Relaxed structures from a DFT study of a free-standing 3.05 nm thick (001) film of TiAl (P4/mmm); indices of the four-atom cell, 15 atomic layers, both faces Al-terminated

They can include metastable forms, forms that only their symmetry keeps from distorting, and reference structures, such as a clean host or a free molecule. Many lattices were held, and may come from another functional.

A film (8 Al and 7 Ti atoms), relaxed in PBEsol:
15
Lattice="2.8119 0 0 0 2.8119 0 0 0 43.4" pbc="T T F"
Al 0 0 7.718
Ti 1.406 1.406 9.587
Al 0 0 11.627
Ti 1.406 1.406 13.628
Al 0 0 15.647
Ti 1.406 1.406 17.661
Al 0 0 19.681
Ti 1.406 1.406 21.7
Al 0 0 23.719
Ti 1.406 1.406 25.739
Al 0 0 27.753
Ti 1.406 1.406 29.772
Al 0 0 31.773
Ti 1.406 1.406 33.813
Al 0 0 35.682

A film (8 Al and 7 Ti atoms), relaxed in r2SCAN:
15
Lattice="2.8119 0 0 0 2.8119 0 0 0 43.4" pbc="T T F"
Al 0 0 7.625
Ti 1.406 1.406 9.505
Al 0 0 11.569
Ti 1.406 1.406 13.59
Al 0 0 15.62
Ti 1.406 1.406 17.639
Al 0 0 19.67
Ti 1.406 1.406 21.7
Al 0 0 23.73
Ti 1.406 1.406 25.761
Al 0 0 27.78
Ti 1.406 1.406 29.81
Al 0 0 31.831
Ti 1.406 1.406 33.895
Al 0 0 35.775
